Relaxed surfaces of SrKSiTe3 (Cmcm)

Miller indices refer to the conventional cell with roughly a = 13.5 Å, b = 7.8 Å, c = 17.8 Å. A slab's termination, or an adsorbate's site, needn't be the most stable one. Unless it was free, the lattice is the bulk crystal's, which may come from another functional.

A (001) slab (4 K, 4 Si, 4 Sr and 12 Te atoms), relaxed in r2SCAN:
24
Lattice="7.777 0 0 -3.8075 6.7813 0 0 0 33.4254" pbc="T T F"
K -0.965 6.748 8.226
Te 1.168 2.084 10.233
Te 5.106 4.674 10.244
Te 1.588 6.772 10.317
Si -3.792 6.779 11.069
Sr 3.89 2.263 12.244
Sr 0.041 4.515 12.253
Si 0 0.002 13.422
Te 2.392 0.005 14.219
Te 6.594 2.087 14.203
Te 2.763 4.724 14.247
K 5.043 0.028 16.712
K -2.445 4.411 16.713
Te -1.167 2.088 19.207
Te 2.766 4.722 19.178
Te -1.409 6.771 19.222
Si 0.001 0.001 20.003
Sr 3.917 2.246 21.172
Sr 0.069 4.5 21.182
Si 7.768 0.012 22.356
Te 5.128 4.7 23.108
Te 1.246 2.039 23.192
Te 1.576 6.741 23.182
K 6.357 2.463 25.199

A (001) slab (4 K, 4 Si, 4 Sr and 12 Te atoms), relaxed in r2SCAN with the first 8 atoms held:
24
Lattice="7.777 0 0 -3.8075 6.7813 0 0 0 30.9655" pbc="T T F"
K 6.407 2.363 14.253
K -1.076 6.744 14.253
Te 1.204 2.057 16.713
Te 5.14 4.69 16.755
Te 1.573 6.778 16.755
Si 3.969 6.78 17.542
Sr 3.909 2.264 18.719
Sr 0.061 4.517 18.719
Te 6.622 2.039 7.976
Te 2.768 4.729 7.979
Te -1.464 6.772 7.976
Si 3.958 6.762 8.813
Sr 3.906 2.24 9.912
Sr 0.041 4.502 9.912
Si 3.96 6.765 11.162
Te 1.204 2.057 11.999
Te 5.124 4.66 11.975
Te 1.555 6.749 11.975
Si 3.968 6.778 19.903
Te 2.391 0.016 20.752
Te -1.156 2.093 20.752
Te 2.759 4.714 20.778
K 5.022 0.026 23
K -2.436 4.392 23
